Relaxed crystal structures

YbO (Fm-3m), relaxed in HSE06:
{"group": "Fm-3m", "cell": {"a": 4.876}, "sites": [["Yb", "4a", 0, 0, 0], ["O", "4b", 0.5, 0.5, 0.5]]}

BeO (Cmc21), relaxed in r2SCAN:
{"group": "Cmc2_1", "cell": {"a": 2.691, "b": 32.638, "c": 4.408}, "sites": [["Be", "4a", 0, 0.0238, 0], ["O", "4a", 0, 0.0238, 0.377], ["Be", "4a", 0, 0.5475, 0.5002], ["O", "4a", 0, 0.5474, 0.877], ["Be", "4a", 0, 0.5951, -0.0004], ["O", "4a", 0, 0.5951, 0.3771], ["Be", "4a", 0, 0.1187, 0.5007], ["O", "4a", 0, 0.1186, 0.8769], ["Be", "4a", 0, 0.1666, 0.0002], ["O", "4a", 0, 0.1665, 0.3754], ["Be", "4a", 0, 0.689, 0.5001], ["O", "4a", 0, 0.6891, 0.8767], ["Be", "4a", 0, 0.7394, 0.8416], ["O", "4a", 0, 0.7393, 0.4664]]}
